Relaxed structures from a DFT study of these cases:
- (tert-butyl)(dimethylamino)dimethylsilane adsorbed on bare TiN(100)
- the reaction SiMe2(tBu)(NMe2) → C8H20NSi* + H* (by C-H scission, with the H going to the surface's N; SiMe2(tBu)(NMe2) = (tert-butyl)(dimethylamino)dimethylsilane) on bare TiN(100)
- the reaction SiMe2(tBu)(NMe2) → SiMe2(tBu)* + NMe2* (SiMe2(tBu)(NMe2) = (tert-butyl)(dimethylamino)dimethylsilane) on bare TiN(100)
- the reaction SiMe2(tBu)(NMe2) → C8H20NSi* + H* (by C-H scission, on the surface's metal atoms; SiMe2(tBu)(NMe2) = (tert-butyl)(dimethylamino)dimethylsilane) on bare TiN(100)

They can include metastable forms and reference structures, such as a clean host or a free molecule. Learned potentials proposed many of the starting structures, and made any amorphous part.

A slab (C8H21N53SiTi52), relaxed in r2SCAN+rVV10 with the first 52 atoms held:
135
Lattice="10.77 0 0 0 10.77 0 0 0 27.5" pbc="T T F"
N 0 0 6
Ti 2.071 0.414 6
N 4.142 0.828 6
Ti 6.214 1.243 6
N 8.285 1.657 6
Ti 10.356 2.071 6
N 1.657 2.485 6
Ti 3.728 2.9 6
N 5.799 3.314 6
Ti 7.87 3.728 6
N 9.942 4.142 6
Ti 1.243 4.557 6
N 3.314 4.971 6
Ti 5.385 5.385 6
N 7.456 5.799 6
Ti 9.527 6.214 6
N 0.828 6.628 6
Ti 2.9 7.042 6
N 4.971 7.456 6
Ti 7.042 7.87 6
N 9.113 8.285 6
Ti 0.414 8.699 6
N 2.485 9.113 6
Ti 4.557 9.527 6
N 6.628 9.942 6
Ti 8.699 10.356 6
Ti 0 0 8.112
N 2.071 0.414 8.112
Ti 4.142 0.828 8.112
N 6.214 1.243 8.112
Ti 8.285 1.657 8.112
N 10.356 2.071 8.112
Ti 1.657 2.485 8.112
N 3.728 2.9 8.112
Ti 5.799 3.314 8.112
N 7.87 3.728 8.112
Ti 9.942 4.142 8.112
N 1.243 4.557 8.112
Ti 3.314 4.971 8.112
N 5.385 5.385 8.112
Ti 7.456 5.799 8.112
N 9.527 6.214 8.112
Ti 0.828 6.628 8.112
N 2.9 7.042 8.112
Ti 4.971 7.456 8.112
N 7.042 7.87 8.112
Ti 9.113 8.285 8.112
N 0.414 8.699 8.112
Ti 2.485 9.113 8.112
N 4.557 9.527 8.112
Ti 6.628 9.942 8.112
N 8.699 10.356 8.112
Ti 2.073 0.416 10.227
N 4.145 0.829 10.24
Ti 6.215 1.254 10.228
N 8.285 1.656 10.242
Ti 10.352 2.069 10.226
N 1.656 2.488 10.24
Ti 3.734 2.906 10.237
N 5.801 3.318 10.241
Ti 7.86 3.764 10.233
Ti 1.236 4.559 10.227
N 3.317 4.973 10.241
Ti 5.411 5.389 10.237
Ti 9.499 6.241 10.238
N 0.823 6.625 10.242
Ti 2.901 7.04 10.232
N 4.979 7.457 10.246
Ti 7.073 7.849 10.233
Ti 0.386 8.687 10.22
N 2.483 9.112 10.242
Ti 4.568 9.524 10.223
N 6.632 9.937 10.242
Ti 8.704 10.314 10.223
N 0 10.768 10.237
N 9.937 4.151 10.25
N 7.455 5.799 10.256
N 9.112 8.281 10.268
Ti 0.002 0.004 12.226
Ti 4.144 0.826 12.235
Ti 8.286 1.662 12.224
Ti 1.656 2.488 12.237
Ti 9.943 4.136 12.242
Ti 3.311 4.972 12.24
Ti 0.835 6.632 12.238
Ti 4.959 7.465 12.246
Ti 2.497 9.118 12.229
Ti 6.629 9.942 12.23
Ti 5.8 3.303 12.267
N 7.883 3.709 12.344
N 5.358 5.384 12.331
N 0.438 8.705 12.32
N 2.071 0.415 12.389
N 6.219 1.236 12.374
N 10.356 2.07 12.391
N 3.723 2.897 12.389
N 1.24 4.556 12.39
Ti 7.435 5.797 12.431
N 9.532 6.211 12.378
N 2.897 7.05 12.383
N 7.036 7.878 12.371
N 4.558 9.534 12.383
N 8.699 10.364 12.351
Ti 9.121 8.282 12.588
H 5.387 3.142 14.537
N 9.378 8.407 14.53
H 3.925 5.83 14.553
H 5.375 7.906 14.638
H 10.756 6.83 14.702
H 7.074 2.673 14.87
H 7.943 9.889 14.934
Si 6.924 5.202 14.996
H 0.672 8.446 15.035
C 6.29 3.391 15.122
C 10.54 7.813 15.142
C 8.882 9.498 15.333
H 9.593 10.346 15.379
H 9.289 4.673 15.619
C 4.134 5.683 15.62
C 5.619 7.674 15.685
H 3.989 4.627 15.86
H 6.621 8.071 15.858
C 5.54 6.177 15.978
C 8.446 5.148 16.133
H 5.987 3.175 16.154
H 3.373 6.256 16.166
H 10.392 7.641 16.217
H 4.909 8.239 16.304
H 8.767 6.155 16.404
H 8.7 9.181 16.371
H 8.261 4.588 17.056
C 5.737 5.977 17.486
H 5.725 4.92 17.763
H 6.682 6.4 17.83
H 4.929 6.47 18.042

A slab (C8H21N53SiTi52), relaxed in r2SCAN+rVV10 with the first 52 atoms held:
135
Lattice="10.77 0 0 0 10.77 0 0 0 27.5" pbc="T T F"
N 0 0 6
Ti 2.071 0.414 6
N 4.142 0.828 6
Ti 6.214 1.243 6
N 8.285 1.657 6
Ti 10.356 2.071 6
N 1.657 2.485 6
Ti 3.728 2.9 6
N 5.799 3.314 6
Ti 7.87 3.728 6
N 9.942 4.142 6
Ti 1.243 4.557 6
N 3.314 4.971 6
Ti 5.385 5.385 6
N 7.456 5.799 6
Ti 9.527 6.214 6
N 0.828 6.628 6
Ti 2.9 7.042 6
N 4.971 7.456 6
Ti 7.042 7.87 6
N 9.113 8.285 6
Ti 0.414 8.699 6
N 2.485 9.113 6
Ti 4.557 9.527 6
N 6.628 9.942 6
Ti 8.699 10.356 6
Ti 0 0 8.112
N 2.071 0.414 8.112
Ti 4.142 0.828 8.112
N 6.214 1.243 8.112
Ti 8.285 1.657 8.112
N 10.356 2.071 8.112
Ti 1.657 2.485 8.112
N 3.728 2.9 8.112
Ti 5.799 3.314 8.112
N 7.87 3.728 8.112
Ti 9.942 4.142 8.112
N 1.243 4.557 8.112
Ti 3.314 4.971 8.112
N 5.385 5.385 8.112
Ti 7.456 5.799 8.112
N 9.527 6.214 8.112
Ti 0.828 6.628 8.112
N 2.9 7.042 8.112
Ti 4.971 7.456 8.112
N 7.042 7.87 8.112
Ti 9.113 8.285 8.112
N 0.414 8.699 8.112
Ti 2.485 9.113 8.112
N 4.557 9.527 8.112
Ti 6.628 9.942 8.112
N 8.699 10.356 8.112
Ti 2.075 0.416 10.228
N 4.141 0.828 10.244
Ti 6.21 1.235 10.224
N 8.285 1.659 10.24
Ti 10.36 2.078 10.227
N 1.657 2.495 10.247
Ti 3.72 2.927 10.23
N 5.797 3.316 10.237
Ti 7.867 3.739 10.234
N 9.948 4.146 10.245
Ti 1.261 4.59 10.234
Ti 5.359 5.397 10.228
N 7.456 5.798 10.237
Ti 9.549 6.217 10.223
N 0.828 6.627 10.235
Ti 2.889 7.014 10.235
Ti 7.031 7.855 10.244
N 9.112 8.283 10.24
Ti 0.425 8.669 10.229
N 2.487 9.107 10.243
Ti 4.557 9.502 10.24
N 6.627 9.933 10.244
Ti 8.7 10.353 10.225
N 0.004 10.766 10.241
N 3.315 4.973 10.26
N 4.964 7.451 10.264
Ti 0.003 0.006 12.231
Ti 4.141 0.823 12.233
Ti 8.286 1.656 12.233
Ti 1.664 2.489 12.241
Ti 5.798 3.305 12.223
Ti 9.941 4.139 12.24
Ti 9.116 8.291 12.233
Ti 2.484 9.114 12.239
Ti 6.624 9.937 12.24
N 5.412 5.37 12.302
Ti 7.464 5.795 12.251
N 9.519 6.21 12.346
N 2.878 7.054 12.292
N 2.071 0.418 12.392
N 6.214 1.238 12.389
N 10.357 2.072 12.39
N 3.733 2.901 12.396
N 7.873 3.716 12.383
N 1.245 4.55 12.383
Ti 0.795 6.627 12.442
Ti 4.978 7.439 12.367
N 7.043 7.872 12.388
N 0.407 8.716 12.359
N 4.555 9.527 12.393
N 8.701 10.358 12.388
Ti 3.313 4.997 12.471
H 0.715 6.672 14.207
H 7.901 6.528 14.428
H 6.907 5.023 14.54
H 2.557 7.789 14.541
C 3.824 5.56 14.56
N 4.482 6.928 14.652
H 4.545 4.806 14.9
H 3.877 8.948 14.926
H 6.364 9.199 14.942
C 7.271 5.906 15.076
C 3.489 7.941 15.093
H 2.971 5.536 15.251
Si 5.869 6.931 15.783
H 7.942 5.534 15.853
C 6.427 8.717 15.923
H 3.228 7.835 16.15
H 7.466 8.778 16.254
H 5.819 9.301 16.617
H 4.596 4.323 17.045
H 6.361 4.246 17.096
C 5.537 6.235 17.54
C 5.481 4.701 17.557
H 3.363 6.404 17.709
H 7.696 6.353 17.981
C 4.264 6.765 18.208
H 4.231 7.858 18.233
C 6.739 6.68 18.395
H 6.777 7.765 18.514
H 5.44 4.351 18.596
H 4.226 6.416 19.247
H 6.652 6.241 19.395
